Relaxed crystal structures

Zn8In8Sb8HTe8 (Cm), relaxed in r2SCAN+rVV10:
{"group": "Cm", "cell": {"a": 12.645, "b": 17.808, "c": 10.971, "beta": 125.74}, "sites": [["In", "2a", 0.4315, 0, 0.833], ["In", "2a", 0.9327, 0, 0.8442], ["In", "4b", 0.4392, 0.2488, 0.8369], ["In", "4b", 0.3025, 0.1253, 0.0704], ["In", "4b", 0.8123, 0.1184, 0.0773], ["Sb", "2a", 0.4496, 0, 0.1008], ["Sb", "2a", 0.9803, 0, 0.1286], ["Sb", "4b", 0.4454, 0.2509, 0.0948], ["Sb", "4b", 0.5584, 0.1233, 0.8123], ["Sb", "4b", 0.0505, 0.1234, 0.8075], ["Zn", "2a", 0.2835, 0, 0.4309], ["Zn", "2a", 0.6911, 0, 0.3397], ["Zn", "4b", 0.1852, 0.253, 0.3323], ["Zn", "4b", 0.5572, 0.1258, 0.5725], ["Zn", "4b", 0.0561, 0.1265, 0.5737], ["Te", "2a", 0.1669, 0, 0.5706], ["Te", "2a", 0.6736, 0, 0.5694], ["Te", "4b", 0.1765, 0.249, 0.5695], ["Te", "4b", 0.3099, 0.1325, 0.3343], ["Te", "4b", 0.8083, 0.1241, 0.3375], ["H", "2a", 0.4294, 0, 0.579]]}

ZnInSbTe (Pmn21), relaxed in r2SCAN:
{"group": "Pmn2_1", "cell": {"a": 4.499, "b": 8.98, "c": 6.315}, "sites": [["In", "2a", 0, 0.8782, 0], ["Sb", "2a", 0, 0.1422, 0.7615], ["Zn", "2a", 0, 0.3788, 0.0043], ["Te", "2a", 0, 0.6132, 0.7419]]}

MgInSbTe (Pmn21), relaxed in r2SCAN:
{"group": "Pmn2_1", "cell": {"a": 4.602, "b": 9.23, "c": 6.527}, "sites": [["In", "2a", 0, 0.8912, 0.002], ["Sb", "2a", 0, 0.1369, 0.7482], ["Mg", "2a", 0, 0.3786, 0.0114], ["Te", "2a", 0, 0.6261, 0.7593]]}

ZnInSbTe (Pmn21), relaxed in r2SCAN+rVV10:
{"group": "Pmn2_1", "cell": {"a": 4.46, "b": 7.708, "c": 7.319}, "sites": [["In", "2a", 0, 0.0797, 0], ["Sb", "2a", 0, 0.1025, 0.3804], ["Zn", "2a", 0, 0.4187, 0.5055], ["Te", "2a", 0, 0.4304, 0.872]]}
